Relaxed structures from a DFT study of interstitial C in Ge (Fd-3m)

They can include metastable forms and reference structures, such as a clean host or a free molecule. Learned potentials proposed many of the starting structures, and made any amorphous part.

A periodic cell (CGe256), relaxed in HSE06:
257
Lattice="-11.372 11.372 11.372 11.372 -11.372 11.372 11.372 11.372 -11.372" pbc="T T T"
Ge 12.817 7.168 -7.131
Ge 9.948 9.969 -7.108
Ge 8.476 5.784 -5.654
Ge 14.277 5.804 -5.7
Ge 11.371 8.55 -5.686
Ge 8.522 11.388 -5.69
Ge 12.65 4.536 -4.424
Ge 7.114 4.275 -4.271
Ge 18.465 4.269 -4.269
Ge 4.272 7.115 -4.27
Ge 7.091 9.984 -4.262
Ge 7.095 15.628 -4.259
Ge 9.92 7.177 -4.235
Ge 17.042 5.697 -2.854
Ge 5.694 5.692 -2.843
Ge 11.339 5.783 -2.791
Ge 2.844 8.526 -2.845
Ge 8.511 8.587 -2.826
Ge 5.672 11.39 -2.837
Ge 8.52 14.213 -2.835
Ge 5.672 17.045 -2.835
Ge 2.84 19.897 -2.84
Ge 15.541 4.26 -1.521
Ge 4.273 4.262 -1.432
Ge 9.957 4.275 -1.428
Ge 7.111 7.123 -1.426
Ge 12.793 7.165 -1.393
Ge 4.264 9.951 -1.422
Ge 9.948 9.984 -1.406
Ge 1.418 12.789 -1.414
Ge 7.094 12.801 -1.408
Ge 4.25 15.635 -1.405
Ge 1.417 18.484 -1.411
Ge 16.994 2.854 -0.065
Ge 2.847 0.018 -0.013
Ge 19.886 0.014 -0.014
Ge 5.699 2.841 -0.013
Ge 11.367 2.84 -0.012
Ge 2.847 5.671 -0.01
Ge 8.529 5.692 -0.009
Ge 14.201 5.692 -0.021
Ge 5.684 8.528 0.001
Ge 11.372 8.571 0.02
Ge 2.843 11.366 0.003
Ge 8.523 11.39 0.014
Ge 0.003 14.213 0.013
Ge 5.668 14.212 0.018
Ge 2.833 17.058 0.021
Ge 1.423 -1.388 1.407
Ge 7.106 -1.423 1.423
Ge 18.469 -1.403 1.415
Ge 4.274 1.429 1.411
Ge 9.954 1.417 1.416
Ge 15.617 1.429 1.398
Ge 21.312 1.428 1.411
Ge 1.422 4.255 1.413
Ge 7.117 4.262 1.412
Ge 12.788 4.268 1.407
Ge 18.438 4.256 1.381
Ge 4.275 7.084 1.411
Ge 9.956 7.115 1.414
Ge 15.631 7.103 1.41
Ge 1.439 9.863 1.357
Ge 7.107 9.951 1.422
Ge 4.239 12.799 1.447
Ge 1.398 15.644 1.446
Ge 7.091 15.635 1.436
Ge -1.399 12.798 1.462
Ge 2.854 -2.789 2.831
Ge 8.525 -2.847 2.846
Ge 14.219 -2.839 2.839
Ge 19.894 -2.812 2.836
Ge -0.005 0.016 2.838
Ge 5.698 0.018 2.838
Ge 11.371 -0.006 2.839
Ge 17.041 0.016 2.828
Ge 2.848 2.842 2.838
Ge 8.54 2.846 2.836
Ge 14.202 2.842 2.831
Ge 19.875 2.846 2.818
Ge -0.004 5.668 2.836
Ge 5.696 5.671 2.839
Ge 11.374 5.691 2.835
Ge 17.041 5.672 2.83
Ge 2.852 8.489 2.833
Ge 8.531 8.526 2.841
Ge -0.018 11.223 2.756
Ge 5.683 11.366 2.843
Ge 0.013 17.176 2.781
Ge 2.801 14.214 2.885
Ge 8.52 14.219 2.855
Ge 5.665 17.058 2.853
Ge -2.674 14.261 3.01
Ge 1.554 12.479 4.132
Ge 4.329 9.863 4.246
Ge 7.097 -4.26 4.269
Ge 12.796 -4.261 4.263
Ge 18.451 -4.206 4.265
Ge 4.278 -1.388 4.263
Ge 9.95 -1.423 4.264
Ge 15.618 -1.397 4.259
Ge 1.423 1.428 4.263
Ge 7.121 1.431 4.262
Ge 12.785 1.424 4.26
Ge 18.467 1.429 4.256
Ge -1.435 4.254 4.255
Ge 4.272 4.255 4.263
Ge 9.964 4.261 4.26
Ge 15.622 4.258 4.258
Ge 1.426 7.077 4.26
Ge 7.136 7.075 4.259
Ge 12.795 7.111 4.261
Ge -1.431 9.882 4.259
Ge 9.949 9.949 4.266
Ge -4.224 12.802 4.285
Ge 7.1 12.789 4.268
Ge 4.24 15.644 4.287
Ge -1.264 15.908 4.408
C 0.198 15.323 5.487
Ge 8.52 -5.681 5.689
Ge 14.222 -5.681 5.683
Ge 5.717 -2.791 5.684
Ge 11.371 -2.844 5.686
Ge 17.037 -2.801 5.686
Ge 2.848 0.016 5.691
Ge 8.547 0.016 5.686
Ge 14.201 0.012 5.687
Ge -0.001 2.844 5.687
Ge 5.696 2.842 5.69
Ge 11.375 2.843 5.686
Ge 17.045 2.843 5.684
Ge -2.854 5.668 5.685
Ge 2.849 5.668 5.69
Ge 8.549 5.669 5.69
Ge 14.199 5.674 5.684
Ge -0.001 8.482 5.687
Ge 5.727 8.474 5.691
Ge 11.371 8.528 5.686
Ge 2.93 11.223 5.704
Ge -2.91 11.253 5.675
Ge 8.523 11.368 5.686
Ge 0.032 13.511 5.655
Ge -5.674 14.212 5.691
Ge 5.673 14.213 5.683
Ge 9.946 -4.262 7.108
Ge 4.31 -4.189 7.112
Ge 1.422 -1.403 7.11
Ge 7.131 -1.391 7.114
Ge 12.792 -1.423 7.108
Ge -1.426 1.428 7.111
Ge 4.275 1.428 7.118
Ge 9.962 1.428 7.113
Ge 15.621 1.431 7.111
Ge 1.431 4.254 7.121
Ge 7.12 4.258 7.114
Ge 12.783 4.265 7.113
Ge -1.428 7.077 7.114
Ge 4.277 7.08 7.112
Ge 9.949 7.11 7.111
Ge 15.613 7.082 7.113
Ge -4.313 9.878 7.122
Ge 1.426 9.882 7.117
Ge 7.097 9.949 7.106
Ge -7.102 12.789 7.104
Ge 4.224 12.798 7.085
Ge -1.533 12.56 7.219
Ge 2.675 14.261 8.359
Ge 11.368 -5.703 8.509
Ge 2.85 -2.812 8.536
Ge 8.525 -2.839 8.533
Ge 0.004 0.016 8.535
Ge 5.7 0.014 8.544
Ge 11.372 -0.004 8.534
Ge 8.541 2.843 8.542
Ge 14.203 2.847 8.538
Ge 0 5.668 8.539
Ge 5.699 5.673 8.541
Ge 11.369 5.691 8.538
Ge -2.853 8.492 8.539
Ge 2.854 8.488 8.544
Ge 8.524 8.533 8.533
Ge -5.686 11.363 8.526
Ge 5.658 11.378 8.515
Ge -2.829 14.222 8.515
Ge 8.516 14.215 8.517
Ge 2.867 2.846 8.555
Ge 0.01 11.253 8.595
Ge 9.944 -7.114 9.938
Ge 7.099 -4.268 9.949
Ge 12.799 -4.297 9.921
Ge 4.258 9.945 9.946
Ge 9.944 9.981 9.927
Ge -4.251 12.788 9.937
Ge 1.4 12.802 9.909
Ge 7.084 12.799 9.932
Ge 4.271 -1.404 9.961
Ge 9.951 -1.423 9.961
Ge 1.43 1.429 9.963
Ge 7.126 1.427 9.974
Ge -1.427 4.256 9.962
Ge 4.304 4.256 9.991
Ge 9.954 4.269 9.965
Ge -4.276 7.086 9.962
Ge 1.426 7.078 9.966
Ge 7.109 7.104 9.959
Ge -7.109 9.949 9.952
Ge -1.436 9.878 9.999
Ge 11.366 -2.898 11.331
Ge 11.374 8.581 11.341
Ge 2.828 11.38 11.344
Ge 11.368 -8.53 11.361
Ge 8.517 -5.699 11.359
Ge 5.685 -2.84 11.373
Ge 2.857 0.016 11.388
Ge 8.543 0.006 11.4
Ge 0.002 2.843 11.384
Ge 5.751 2.854 11.436
Ge -2.852 5.673 11.386
Ge 2.856 5.672 11.389
Ge 8.54 5.697 11.388
Ge -5.689 8.526 11.374
Ge 0.005 8.484 11.404
Ge 5.685 8.532 11.372
Ge -2.841 11.363 11.372
Ge 9.946 7.182 12.747
Ge 9.946 -4.292 12.781
Ge 1.427 -1.397 12.812
Ge 7.112 -1.427 12.8
Ge -1.426 1.431 12.809
Ge 4.288 1.429 12.813
Ge 1.427 4.258 12.808
Ge -7.117 7.119 12.803
Ge -1.427 7.082 12.816
Ge 4.275 7.103 12.798
Ge 1.421 9.95 12.783
Ge 7.206 4.26 12.889
Ge 8.513 -2.884 14.203
Ge 2.847 -2.839 14.211
Ge -0.001 0.012 14.229
Ge 5.714 0.008 14.23
Ge 2.855 2.842 14.228
Ge 0.002 5.674 14.23
Ge 5.707 5.692 14.228
Ge 7.092 -4.294 15.632
Ge 4.275 -1.422 15.637
Ge 1.426 1.424 15.645
Ge -1.427 4.265 15.647
Ge 4.278 4.268 15.642
Ge 5.654 -2.888 17.053
Ge 2.847 -0.006 17.058
Ge -0.001 2.843 17.055
Ge 1.421 -1.423 18.48
Ge -1.428 1.428 18.468
Ge 1.426 4.261 18.466
Ge -0.001 0.016 19.883
Ge 2.849 2.846 19.89
Ge 1.423 1.431 21.308

A periodic cell (CGe256, charge +1, net moment 1 μB), relaxed in r2SCAN:
257
Lattice="-11.352 11.352 11.352 11.352 -11.352 11.352 11.352 11.352 -11.352" pbc="T T T"
Ge 12.796 7.184 -7.122
Ge 9.927 9.959 -7.099
Ge 14.247 5.792 -5.724
Ge 11.35 8.553 -5.676
Ge 8.506 11.371 -5.679
Ge 8.454 5.793 -5.629
Ge 12.655 4.534 -4.372
Ge 18.438 4.261 -4.26
Ge 7.077 9.968 -4.257
Ge 7.084 15.6 -4.254
Ge 9.904 7.184 -4.23
Ge 8.518 2.851 -2.844
Ge 5.681 5.684 -2.839
Ge 17.011 5.678 -2.848
Ge 11.302 5.792 -2.78
Ge 8.489 8.579 -2.815
Ge 5.66 11.371 -2.833
Ge 8.507 14.19 -2.832
Ge 5.663 17.015 -2.833
Ge 15.52 4.25 -1.506
Ge 4.264 4.253 -1.43
Ge 9.942 4.265 -1.42
Ge 7.097 7.108 -1.422
Ge 12.776 7.151 -1.385
Ge 4.257 9.932 -1.421
Ge 9.931 9.968 -1.402
Ge 1.415 12.766 -1.416
Ge 7.085 12.777 -1.411
Ge 4.244 15.605 -1.41
Ge 1.413 18.453 -1.415
Ge 16.969 2.843 -0.057
Ge 2.841 0.019 -0.014
Ge 19.853 0.012 -0.012
Ge 5.684 2.838 -0.009
Ge 11.348 2.836 -0.004
Ge 2.841 5.663 -0.011
Ge 8.513 5.684 -0.006
Ge 14.178 5.678 -0.015
Ge 5.673 8.514 0.002
Ge 11.346 8.552 0.021
Ge 2.835 11.345 -0.002
Ge 8.508 11.371 0.015
Ge 0.001 14.188 0.005
Ge 5.665 14.19 0.01
Ge 2.836 17.036 0.007
Ge 1.418 -1.384 1.402
Ge 7.092 -1.42 1.422
Ge 18.437 -1.403 1.411
Ge 4.263 1.425 1.411
Ge 9.934 1.414 1.417
Ge 15.592 1.424 1.401
Ge 1.42 4.248 1.41
Ge 18.408 4.25 1.382
Ge 7.104 4.253 1.411
Ge 12.766 4.261 1.411
Ge 4.267 7.071 1.408
Ge 9.936 7.101 1.416
Ge 15.605 7.091 1.41
Ge 1.437 9.856 1.365
Ge 7.096 9.932 1.418
Ge -1.399 12.776 1.449
Ge 4.248 12.764 1.427
Ge 1.406 15.617 1.421
Ge 7.085 15.605 1.43
Ge 2.86 -2.773 2.815
Ge 8.513 -2.84 2.84
Ge 14.193 -2.836 2.836
Ge 19.86 -2.809 2.834
Ge -0.005 0.019 2.831
Ge 5.689 0.019 2.834
Ge 11.351 -0.005 2.836
Ge 17.014 0.012 2.827
Ge 2.842 2.838 2.833
Ge 8.524 2.842 2.834
Ge 14.179 2.836 2.83
Ge 19.841 2.841 2.815
Ge -0.004 5.658 2.83
Ge 5.685 5.663 2.834
Ge 11.353 5.681 2.834
Ge 17.012 5.663 2.826
Ge 2.846 8.473 2.828
Ge 8.515 8.512 2.838
Ge -0.021 11.224 2.761
Ge 5.677 11.344 2.84
Ge 2.831 14.203 2.844
Ge 8.508 14.194 2.849
Ge 0.045 17.145 2.78
Ge -2.692 14.22 2.986
Ge 1.562 12.51 4.116
Ge 18.434 1.428 4.248
Ge -1.432 4.247 4.246
Ge 4.311 9.854 4.238
Ge 7.09 -4.251 4.262
Ge 12.771 -4.254 4.256
Ge 18.412 -4.201 4.25
Ge 4.272 -1.384 4.257
Ge 9.932 -1.42 4.258
Ge 15.592 -1.397 4.252
Ge 1.42 1.427 4.255
Ge 7.107 1.429 4.256
Ge 12.763 1.421 4.253
Ge 4.265 4.249 4.255
Ge 9.943 4.255 4.254
Ge 15.595 4.251 4.252
Ge 1.423 7.064 4.251
Ge 7.117 7.068 4.252
Ge 12.771 7.098 4.255
Ge -1.426 9.866 4.252
Ge 9.932 9.932 4.258
Ge -4.229 12.776 4.279
Ge 7.091 12.766 4.26
Ge 4.254 15.617 4.268
Ge -1.309 15.886 4.369
Ge 8.508 -5.671 5.679
Ge 14.193 -5.671 5.673
Ge 5.695 -2.8 5.671
Ge 11.35 -2.839 5.676
Ge 17.005 -2.8 5.681
Ge 2.843 0.019 5.68
Ge 8.524 0.01 5.675
Ge 14.177 0.01 5.677
Ge -0.002 2.839 5.676
Ge 5.685 2.838 5.679
Ge 11.351 2.836 5.676
Ge 17.016 2.838 5.674
Ge -2.848 5.658 5.674
Ge 2.845 5.658 5.679
Ge 8.529 5.663 5.679
Ge 14.173 5.663 5.673
Ge -0.001 8.466 5.676
Ge 5.709 8.467 5.684
Ge 11.35 8.513 5.676
Ge -2.917 11.224 5.657
Ge 2.917 11.222 5.695
Ge 8.51 11.347 5.677
Ge 0.002 13.421 5.68
Ge -5.673 14.188 5.678
Ge 5.67 14.188 5.674
C -0.004 15.276 5.675
Ge 9.93 -4.254 7.097
Ge 15.611 -4.251 7.091
Ge 4.289 -4.201 7.102
Ge 1.422 -1.393 7.1
Ge 7.109 -1.397 7.101
Ge 12.769 -1.42 7.095
Ge -1.423 1.427 7.098
Ge 4.267 1.428 7.104
Ge 9.938 1.421 7.099
Ge 15.594 1.429 7.097
Ge 1.428 4.247 7.106
Ge 7.106 4.251 7.1
Ge 12.758 4.255 7.099
Ge -1.427 7.064 7.101
Ge 4.268 7.068 7.1
Ge 9.93 7.098 7.097
Ge 15.584 7.069 7.1
Ge -4.312 9.856 7.115
Ge 1.423 9.866 7.101
Ge 7.086 9.931 7.095
Ge 12.769 9.932 7.094
Ge -7.094 12.766 7.092
Ge 4.226 12.776 7.073
Ge 9.928 12.773 7.089
Ge -4.257 15.617 7.084
Ge -1.562 12.51 7.239
Ge 2.686 14.218 8.363
Ge 11.347 -5.689 8.498
Ge 2.841 -2.809 8.518
Ge 8.508 -2.836 8.517
Ge 14.189 -2.84 8.512
Ge 0.002 0.019 8.521
Ge 5.686 0.012 8.526
Ge 11.349 -0.005 8.517
Ge 2.86 2.841 8.538
Ge 8.522 2.836 8.523
Ge 14.177 2.842 8.519
Ge 0.001 5.658 8.523
Ge 5.689 5.663 8.526
Ge 11.348 5.681 8.519
Ge -2.85 8.473 8.524
Ge 2.851 8.475 8.529
Ge 8.51 8.516 8.519
Ge 14.187 8.512 8.514
Ge -5.68 11.344 8.512
Ge 5.653 11.356 8.504
Ge 8.504 14.188 8.505
Ge 0.017 11.222 8.594
Ge 9.926 -7.1 9.921
Ge 7.084 -4.261 9.931
Ge 12.775 -4.283 9.91
Ge 4.263 -1.403 9.941
Ge 9.932 -1.421 9.941
Ge 1.427 1.428 9.945
Ge -1.423 4.249 9.943
Ge 9.935 4.261 9.941
Ge -4.27 7.071 9.944
Ge 1.422 7.068 9.946
Ge 7.096 7.092 9.942
Ge -7.099 9.932 9.935
Ge 4.251 9.928 9.929
Ge 9.926 9.955 9.918
Ge -4.251 12.765 9.926
Ge 1.395 12.776 9.904
Ge 7.075 12.776 9.917
Ge 7.11 1.424 9.952
Ge 4.292 4.25 9.97
Ge -1.44 9.854 9.989
Ge 11.348 -8.514 11.341
Ge 8.5 -5.689 11.337
Ge 11.343 -2.884 11.319
Ge 11.355 8.552 11.331
Ge 2.827 11.356 11.33
Ge 5.674 -2.837 11.351
Ge 2.848 0.012 11.364
Ge 8.523 0.004 11.375
Ge 0.001 2.838 11.363
Ge 5.731 2.843 11.409
Ge -2.844 5.663 11.363
Ge 2.848 5.663 11.367
Ge 8.522 5.678 11.367
Ge -5.676 8.514 11.351
Ge 0.006 8.467 11.387
Ge 5.675 8.516 11.353
Ge -2.837 11.344 11.355
Ge 9.925 7.151 12.738
Ge 9.922 -9.924 12.76
Ge 9.927 -4.284 12.758
Ge 1.423 -1.398 12.787
Ge 7.098 -1.424 12.775
Ge -1.422 1.429 12.785
Ge 4.274 1.424 12.787
Ge 1.423 4.251 12.783
Ge -7.1 7.108 12.775
Ge -1.426 7.068 12.795
Ge 4.264 7.092 12.774
Ge 1.417 9.931 12.763
Ge 7.178 4.251 12.856
Ge 8.498 -2.877 14.176
Ge 2.839 -2.836 14.186
Ge -0.003 0.01 14.202
Ge 5.697 0.004 14.2
Ge 2.845 2.836 14.2
Ge -5.684 5.684 14.191
Ge 0.001 5.663 14.206
Ge 5.689 5.678 14.2
Ge 7.081 -4.284 15.605
Ge 4.263 -1.421 15.61
Ge 1.421 1.421 15.616
Ge -1.424 4.255 15.621
Ge 4.263 4.261 15.612
Ge 5.641 -2.884 17.021
Ge 2.839 -0.005 17.027
Ge -0.001 2.835 17.028
Ge 1.421 4.255 18.436
Ge 0 0.009 19.855
Ge 2.841 2.842 19.855
Ge 1.419 1.429 21.271

A periodic cell (CGe256), relaxed in r2SCAN:
257
Lattice="-11.352 11.352 11.352 11.352 -11.352 11.352 11.352 11.352 -11.352" pbc="T T T"
Ge 12.795 7.158 -7.119
Ge 9.93 9.951 -7.096
Ge 14.253 5.795 -5.692
Ge 11.351 8.536 -5.676
Ge 8.507 11.368 -5.68
Ge 8.46 5.775 -5.643
Ge 12.631 4.53 -4.41
Ge 7.101 4.267 -4.264
Ge 18.432 4.261 -4.261
Ge 4.264 7.103 -4.263
Ge 7.078 9.967 -4.255
Ge 7.083 15.6 -4.252
Ge 9.903 7.165 -4.227
Ge 5.684 5.683 -2.839
Ge 17.012 5.686 -2.849
Ge 11.319 5.775 -2.785
Ge 2.839 8.511 -2.841
Ge 8.496 8.573 -2.82
Ge 5.662 11.37 -2.833
Ge 8.505 14.188 -2.83
Ge 5.662 17.014 -2.83
Ge 2.835 19.862 -2.835
Ge 15.514 4.253 -1.516
Ge 4.266 4.254 -1.43
Ge 9.939 4.267 -1.426
Ge 7.099 7.11 -1.423
Ge 12.771 7.154 -1.389
Ge 4.257 9.933 -1.42
Ge 9.931 9.967 -1.403
Ge 1.415 12.767 -1.412
Ge 7.081 12.779 -1.406
Ge 4.242 15.607 -1.403
Ge 1.413 18.452 -1.409
Ge 16.965 2.849 -0.065
Ge 2.842 0.018 -0.013
Ge 19.851 0.014 -0.014
Ge 5.689 2.837 -0.014
Ge 11.347 2.835 -0.012
Ge 2.842 5.661 -0.011
Ge 8.514 5.683 -0.009
Ge 14.176 5.682 -0.02
Ge 5.674 8.513 0.001
Ge 11.352 8.558 0.021
Ge 2.838 11.346 0.002
Ge 8.508 11.37 0.014
Ge 0.003 14.188 0.012
Ge 5.658 14.187 0.018
Ge 2.828 17.029 0.02
Ge 1.42 -1.385 1.404
Ge 7.093 -1.421 1.42
Ge 18.436 -1.401 1.412
Ge 4.267 1.427 1.408
Ge 9.936 1.414 1.413
Ge 15.59 1.427 1.395
Ge 21.274 1.426 1.408
Ge 1.42 4.248 1.411
Ge 18.406 4.249 1.38
Ge 7.105 4.254 1.409
Ge 12.765 4.261 1.405
Ge 4.268 7.07 1.408
Ge 9.939 7.103 1.411
Ge 15.604 7.09 1.408
Ge 1.437 9.845 1.355
Ge 7.095 9.933 1.419
Ge 4.232 12.775 1.443
Ge 1.397 15.616 1.443
Ge 7.079 15.607 1.434
Ge -1.396 12.774 1.458
Ge 2.85 -2.782 2.825
Ge 8.51 -2.842 2.841
Ge 14.194 -2.834 2.834
Ge 19.858 -2.807 2.831
Ge -0.005 0.016 2.833
Ge 5.688 0.018 2.833
Ge 11.351 -0.006 2.834
Ge 17.011 0.016 2.824
Ge 2.843 2.836 2.832
Ge 8.525 2.841 2.831
Ge 14.176 2.837 2.826
Ge 19.84 2.841 2.814
Ge -0.004 5.658 2.831
Ge 5.686 5.661 2.834
Ge 11.354 5.681 2.83
Ge 17.011 5.662 2.825
Ge 2.848 8.473 2.828
Ge 8.516 8.511 2.836
Ge -0.017 11.203 2.752
Ge 5.674 11.346 2.838
Ge 8.505 14.194 2.85
Ge 5.656 17.029 2.848
Ge 0.015 17.147 2.774
Ge 2.798 14.189 2.877
Ge -2.672 14.232 3.003
Ge 1.55 12.462 4.126
Ge 18.434 1.426 4.248
Ge -1.433 4.246 4.247
Ge 4.321 9.845 4.238
Ge 7.085 -4.252 4.262
Ge 12.773 -4.254 4.256
Ge 18.417 -4.198 4.257
Ge 4.271 -1.385 4.255
Ge 9.932 -1.421 4.257
Ge 15.589 -1.393 4.252
Ge 1.421 1.426 4.255
Ge 7.109 1.429 4.255
Ge 12.761 1.422 4.252
Ge 4.265 4.248 4.256
Ge 9.946 4.254 4.252
Ge 15.594 4.25 4.251
Ge 1.424 7.065 4.252
Ge 7.123 7.062 4.251
Ge 12.772 7.098 4.254
Ge -1.429 9.864 4.252
Ge 9.932 9.932 4.258
Ge -4.217 12.777 4.279
Ge 7.087 12.767 4.261
Ge 4.233 15.616 4.278
Ge -1.267 15.882 4.396
C 0.193 15.303 5.482
Ge 0.032 13.487 5.644
Ge 8.505 -5.671 5.678
Ge 14.197 -5.671 5.674
Ge 5.706 -2.786 5.674
Ge 11.351 -2.839 5.676
Ge 17.006 -2.794 5.676
Ge 2.843 0.016 5.681
Ge 8.532 0.017 5.676
Ge 14.175 0.013 5.677
Ge -0.001 2.838 5.677
Ge 5.686 2.837 5.679
Ge 11.355 2.839 5.676
Ge 17.015 2.838 5.674
Ge -2.849 5.658 5.676
Ge 2.844 5.658 5.679
Ge 8.533 5.66 5.679
Ge 14.174 5.665 5.674
Ge -0.001 8.467 5.677
Ge 5.717 8.46 5.681
Ge 11.351 8.513 5.676
Ge -2.905 11.232 5.666
Ge 2.924 11.203 5.693
Ge 8.509 11.348 5.676
Ge -5.665 14.187 5.681
Ge 5.663 14.188 5.673
Ge 9.929 -4.254 7.096
Ge 4.303 -4.182 7.1
Ge 1.42 -1.401 7.098
Ge 7.119 -1.388 7.101
Ge 12.77 -1.42 7.096
Ge -1.423 1.426 7.099
Ge 4.268 1.426 7.105
Ge 9.944 1.425 7.101
Ge 15.593 1.429 7.099
Ge 1.428 4.246 7.108
Ge 7.108 4.25 7.101
Ge 12.761 4.258 7.1
Ge -1.426 7.065 7.102
Ge 4.269 7.067 7.099
Ge 9.932 7.098 7.098
Ge 15.586 7.07 7.101
Ge -4.306 9.86 7.11
Ge 1.424 9.864 7.105
Ge 7.085 9.931 7.094
Ge -7.09 12.766 7.091
Ge 4.218 12.774 7.072
Ge -1.528 12.541 7.203
Ge 2.673 14.232 8.347
Ge 11.348 -5.692 8.495
Ge 2.845 -2.807 8.521
Ge 8.51 -2.834 8.518
Ge 0.004 0.016 8.52
Ge 5.69 0.014 8.529
Ge 11.352 -0.004 8.519
Ge 2.862 2.841 8.54
Ge 8.526 2.837 8.526
Ge 14.178 2.842 8.522
Ge 0 5.658 8.524
Ge 5.689 5.663 8.525
Ge 11.349 5.681 8.522
Ge -2.849 8.476 8.524
Ge 2.85 8.473 8.529
Ge 8.51 8.518 8.518
Ge -5.676 11.343 8.512
Ge 5.648 11.357 8.5
Ge -2.824 14.197 8.499
Ge 8.501 14.189 8.502
Ge 0.01 11.232 8.58
Ge 9.926 -7.102 9.92
Ge 7.087 -4.26 9.932
Ge 12.776 -4.29 9.904
Ge 4.264 -1.401 9.944
Ge 9.934 -1.421 9.943
Ge 1.427 1.426 9.945
Ge -1.425 4.248 9.945
Ge 9.937 4.261 9.947
Ge -4.269 7.073 9.945
Ge 1.423 7.066 9.949
Ge 7.096 7.092 9.941
Ge -7.097 9.931 9.935
Ge 4.25 9.927 9.928
Ge 9.926 9.964 9.909
Ge -4.243 12.766 9.919
Ge 1.397 12.777 9.893
Ge 7.072 12.777 9.915
Ge 7.113 1.425 9.956
Ge 4.296 4.248 9.973
Ge -1.434 9.86 9.981
Ge 11.348 -8.515 11.341
Ge 8.502 -5.689 11.339
Ge 11.346 -2.892 11.311
Ge 11.353 8.566 11.321
Ge 2.823 11.359 11.325
Ge 5.675 -2.835 11.353
Ge 2.852 0.016 11.369
Ge 8.527 0.005 11.379
Ge 0.002 2.838 11.364
Ge 5.74 2.849 11.415
Ge -2.847 5.662 11.366
Ge 2.85 5.662 11.369
Ge 8.524 5.686 11.367
Ge -5.679 8.511 11.354
Ge 0.004 8.469 11.384
Ge 5.675 8.517 11.352
Ge -2.836 11.343 11.352
Ge 9.927 7.169 12.725
Ge 9.928 -4.285 12.758
Ge 1.424 -1.393 12.791
Ge 7.099 -1.425 12.777
Ge -1.423 1.429 12.786
Ge 4.28 1.427 12.79
Ge 1.424 4.25 12.785
Ge -7.104 7.107 12.78
Ge -1.425 7.07 12.794
Ge 4.267 7.09 12.776
Ge 1.418 9.932 12.761
Ge 7.192 4.253 12.865
Ge 8.498 -2.879 14.178
Ge 2.841 -2.834 14.186
Ge -0.001 0.013 14.204
Ge 5.703 0.007 14.205
Ge 2.849 2.837 14.203
Ge 0.002 5.665 14.205
Ge 5.696 5.682 14.203
Ge 7.079 -4.286 15.605
Ge 4.267 -1.42 15.61
Ge 1.423 1.421 15.618
Ge -1.425 4.258 15.619
Ge 4.27 4.261 15.614
Ge 5.644 -2.883 17.023
Ge 2.841 -0.006 17.028
Ge -0.001 2.839 17.025
Ge 1.419 -1.421 18.447
Ge -1.425 1.425 18.435
Ge 1.423 4.254 18.434
Ge -0.001 0.017 19.848
Ge 2.844 2.841 19.855
Ge 1.421 1.429 21.271
